Relaxed surfaces of LaBaPtSi3 (Cmme)

Miller indices refer to the conventional cell with roughly a = 8.4 Å, b = 14.5 Å, c = 9.2 Å. A slab's termination, or an adsorbate's site, needn't be the most stable one. Unless it was free, the lattice is the bulk crystal's, which may come from another functional.

A (001) slab with Ba4 beyond the crystal's formula (Ba8La4Pt4Si12), relaxed in r2SCAN:
28
Lattice="8.3586 0 0 -4.1793 7.2308 0 0 0 25.2334" pbc="T T F"
Ba 2.09 0 8.048
Ba 6.269 0 8.048
Ba 0 3.615 8.076
Ba 4.179 3.615 8.078
Si 0 1.215 10.378
Pt 4.179 1.201 10.419
Si 2.078 2.414 10.424
Si 6.28 2.414 10.424
Si -2.078 4.816 10.424
Si 2.078 4.816 10.424
Si 0 6.016 10.378
Pt 4.179 6.03 10.419
La 2.09 0 12.617
La 6.269 0 12.617
La 0 3.615 12.606
La 4.179 3.615 12.627
Pt 0 1.201 14.814
Si 2.101 2.414 14.809
Si 6.258 2.414 14.809
Si -2.101 4.816 14.809
Si 2.101 4.816 14.809
Pt 0 6.03 14.814
Si 4.179 1.215 14.855
Si 4.179 6.016 14.855
Ba 2.09 0 17.185
Ba 6.269 0 17.185
Ba 0 3.615 17.155
Ba 4.179 3.615 17.158

A (001) slab with Ba6 beyond the crystal's formula (Ba14La8Pt8Si24), relaxed in r2SCAN:
54
Lattice="8.3517 0 0 0.0138 14.4735 0 0 0 25.2334" pbc="T T F"
Ba 3.147 12.671 8.047
Ba 7.32 12.676 8.003
Ba 1.101 1.919 8.106
Ba 5.17 1.917 8.131
Ba 7.309 5.419 8.15
Ba 1.095 8.942 8.109
Ba 5.173 8.939 8.082
Si 3.13 0.572 10.438
Pt 7.312 0.615 10.4
Si 1.053 4.237 10.435
Si 1.058 6.614 10.44
Si 5.214 6.614 10.418
Si 7.311 7.811 10.444
Pt 3.142 7.858 10.443
Pt 7.315 10.238 10.378
Si 3.144 10.284 10.394
Si 1.051 11.467 10.387
Si 5.234 11.464 10.353
Si 1.057 13.867 10.357
Si 5.233 13.866 10.389
Pt 3.128 2.998 10.459
Si 7.312 3.039 10.475
Si 5.217 4.236 10.457
La 1.046 1.801 12.631
La 5.22 1.809 12.647
La 3.135 5.419 12.632
La 7.309 5.428 12.618
La 1.057 9.045 12.616
La 5.23 9.054 12.601
La 3.146 12.664 12.587
La 7.32 12.672 12.602
Si 3.132 0.608 14.845
Si 7.314 3.006 14.847
Si 5.222 4.189 14.839
Pt 5.224 6.616 14.79
Si 1.055 6.662 14.79
Si 3.151 7.859 14.816
Si 7.307 7.859 14.794
Si 3.149 10.238 14.776
Si 7.313 10.236 14.798
Si 1.053 11.434 14.758
Pt 5.237 11.476 14.774
Pt 1.054 13.858 14.833
Si 5.235 13.901 14.796
Si 7.309 0.606 14.876
Si 3.132 3.009 14.881
Pt 1.051 4.235 14.855
Ba 7.27 5.531 17.124
Ba 1.057 9.054 17.084
Ba 3.196 12.556 17.102
Ba 7.264 12.554 17.127
Ba 1.046 1.798 17.23
Ba 5.219 1.803 17.187
Ba 3.193 5.534 17.151

A (001) slab with Ba2 beyond the crystal's formula (Ba6La4Pt4Si12), relaxed in r2SCAN:
26
Lattice="8.3586 0 0 -4.1793 7.2308 0 0 0 25.2334" pbc="T T F"
Ba 6.269 0 8.128
Ba 0 3.615 8.106
Ba 4.179 3.615 8.148
Si 0.023 1.199 10.404
Pt 4.21 1.218 10.426
Si 2.086 2.386 10.418
Si 6.307 2.429 10.448
Si -2.086 4.845 10.418
Si 2.052 4.801 10.448
Si -0.023 6.032 10.404
Pt 4.149 6.012 10.426
La 2.09 0 12.622
La 6.269 0 12.611
La 0 3.615 12.597
La 4.179 3.615 12.636
Pt 0.03 1.218 14.807
Si 4.202 1.199 14.829
Si 2.128 2.429 14.785
Si 6.266 2.386 14.815
Si -2.128 4.801 14.785
Si 2.093 4.845 14.815
Pt -0.03 6.012 14.807
Si 4.157 6.032 14.829
Ba 2.09 0 17.106
Ba 0 3.615 17.086
Ba 4.179 3.615 17.127

A (001) slab with Ba10La2Si6 beyond the crystal's formula (Ba24La16Pt14Si48), relaxed in r2SCAN:
102
Lattice="8.3517 0 0 0.0138 14.4735 0 0 0 34.6581" pbc="T T F"
Ba 1.057 9.036 8.046
Ba 5.221 9.033 8.025
Ba 7.315 12.694 8.043
Ba 7.315 5.399 8.099
Ba 3.143 12.681 8.08
Ba 1.082 1.839 8.171
Ba 5.168 1.846 8.198
Ba 3.141 5.378 8.151
Pt 7.309 0.602 10.408
Si 0.99 4.283 10.433
Si 5.277 4.285 10.449
Si 5.264 6.665 10.443
Pt 3.143 7.838 10.385
Si 7.318 7.868 10.393
Si 3.142 10.253 10.43
Pt 7.313 10.262 10.419
Si 1.052 11.438 10.401
Si 5.227 11.441 10.37
Si 1.058 13.82 10.431
Si 3.126 0.498 10.452
Si 7.309 3.049 10.496
Si 1.025 6.663 10.47
Si 5.23 13.826 10.456
La 1.054 1.802 12.601
La 5.225 1.804 12.64
La 3.148 5.429 12.606
La 7.316 5.44 12.633
La 5.23 9.052 12.631
La 3.141 12.648 12.622
La 7.318 12.657 12.627
La 1.055 9.048 12.661
Si 3.146 3.007 14.747
Si 3.14 0.601 14.812
Si 7.297 0.613 14.787
Si 7.309 3.012 14.795
Pt 1.056 4.218 14.762
Si 5.228 4.213 14.811
Si 1.055 6.639 14.803
Pt 5.219 6.634 14.766
Si 3.129 7.843 14.821
Si 7.32 7.846 14.808
Si 3.135 10.248 14.818
Si 7.329 10.248 14.836
Si 1.054 11.455 14.809
Pt 5.235 11.455 14.781
Pt 1.056 13.877 14.765
Si 5.232 13.876 14.805
Ba 1.045 1.802 17.319
Ba 5.218 1.811 17.313
Ba 3.138 5.424 17.318
Ba 7.313 5.427 17.325
Ba 1.053 9.046 17.333
Ba 5.227 9.049 17.34
Ba 3.147 12.663 17.345
Ba 7.321 12.671 17.339
Si 7.311 3.018 19.849
Si 1.037 4.225 19.822
Si 5.23 4.226 19.84
Si 1.045 6.628 19.85
Si 5.237 6.63 19.837
Si 3.137 10.26 19.847
Si 5.225 13.872 19.846
Si 3.133 0.597 19.854
Pt 7.309 0.596 19.893
Pt 3.131 3.019 19.877
Pt 3.147 7.839 19.892
Si 7.311 7.834 19.855
Pt 7.31 10.256 19.896
Si 1.057 11.462 19.863
Si 5.219 11.467 19.911
Si 1.068 13.86 19.871
La 1.047 1.816 22.031
La 5.224 1.825 22.036
La 3.136 5.421 22.027
La 7.31 5.425 21.997
La 1.049 9.033 22.025
La 3.14 12.67 22.018
La 5.218 9.044 22.052
La 7.312 12.672 22.057
Si 3.136 0.648 24.202
Si 7.307 0.653 24.227
Pt 1.052 4.212 24.239
Si 5.224 4.22 24.228
Si 3.102 7.809 24.215
Si 7.341 7.81 24.188
Si 3.089 10.188 24.209
Si 7.376 10.191 24.226
Si 1.056 11.425 24.163
Pt 1.056 13.871 24.25
Si 5.239 13.975 24.206
Si 3.138 3.033 24.288
Si 7.314 3.036 24.257
Si 1.048 6.606 24.265
Pt 5.222 6.635 24.273
Ba 5.225 9.095 26.507
Ba 3.198 12.627 26.46
Ba 7.284 12.635 26.487
Ba 1.051 1.78 26.615
Ba 5.223 1.793 26.579
Ba 3.144 5.44 26.633
Ba 7.308 5.438 26.613
Ba 1.051 9.075 26.559

A (001) slab with Ba6La2Si6 beyond the crystal's formula (Ba20La16Pt14Si48), relaxed in r2SCAN:
98
Lattice="8.3586 0 0 0 14.4616 0 0 0 34.6581" pbc="T T F"
Ba 2.059 7.292 8.047
Ba 6.299 7.292 8.047
Ba 4.179 3.163 8.113
Ba 0 3.441 8.091
Ba 4.179 11.017 8.151
Ba 0 13.221 8.633
Si 0 5.979 10.313
Pt 4.179 6.009 10.307
Si 2.105 4.8 10.384
Si 6.253 4.8 10.384
Pt 0 8.418 10.399
Si 4.179 8.44 10.396
Si 2.097 9.644 10.421
Si 6.262 9.644 10.421
Si 2.073 2.41 10.485
Si 6.285 2.41 10.485
Si 4.179 13.26 10.463
Pt 4.179 1.201 10.551
Si 0 1.304 10.579
Si 2.186 12.004 10.587
Si 6.172 12.004 10.587
La 0 3.645 12.616
La 2.085 7.222 12.588
La 6.273 7.222 12.588
La 0 10.848 12.632
La 4.179 10.816 12.637
La 2.086 14.45 12.623
La 6.273 14.45 12.623
La 4.179 3.616 12.66
Si 0 13.241 14.75
Pt 0 1.201 14.788
Si 4.179 1.216 14.824
Si 2.094 2.415 14.804
Si 6.265 2.415 14.804
Si 2.093 4.823 14.817
Si 6.266 4.823 14.817
Pt 0 6.036 14.752
Si 4.179 6.021 14.783
Pt 4.179 8.428 14.754
Si 0 8.452 14.767
Si 2.085 9.638 14.816
Si 6.273 9.638 14.816
Si 2.088 12.04 14.828
Si 6.27 12.04 14.828
Pt 4.179 13.26 14.78
Ba 2.079 0 17.329
Ba 6.28 0 17.329
Ba 0 3.614 17.331
Ba 4.179 3.625 17.321
Ba 2.085 7.231 17.329
Ba 6.274 7.231 17.329
Ba 0 10.848 17.327
Ba 4.179 10.836 17.337
Si 2.088 2.422 19.83
Si 6.27 2.422 19.83
Si 2.085 4.824 19.842
Si 6.273 4.824 19.842
Si 2.093 9.638 19.841
Si 6.266 9.638 19.841
Si 4.179 13.245 19.834
Si 0 1.22 19.909
Pt 4.179 1.201 19.879
Si 0 6.01 19.891
Pt 4.179 6.033 19.904
Pt 0 8.426 19.906
Si 4.179 8.441 19.875
Si 2.094 12.047 19.855
Si 6.265 12.047 19.855
Pt 0 13.261 19.87
La 2.086 0.012 22.035
La 6.273 0.012 22.035
La 0 3.614 22.026
La 4.179 3.645 22.021
La 0 10.816 22.042
La 4.179 10.845 21.998
La 2.085 7.24 22.07
La 6.273 7.24 22.07
Si 2.186 2.457 24.072
Si 6.172 2.457 24.072
Si 0 13.158 24.079
Pt 4.179 13.26 24.107
Si 4.179 1.201 24.195
Si 2.097 4.818 24.237
Si 6.262 4.818 24.237
Si 2.073 12.052 24.173
Si 6.285 12.052 24.173
Pt 0 6.044 24.259
Si 4.179 6.022 24.262
Si 0 8.482 24.345
Si 2.105 9.662 24.274
Si 6.253 9.662 24.274
Pt 4.179 8.452 24.351
Ba 0 1.241 26.025
Ba 4.179 3.444 26.507
Ba 4.179 11.299 26.545
Ba 2.059 7.169 26.612
Ba 6.299 7.169 26.612
Ba 0 11.02 26.568
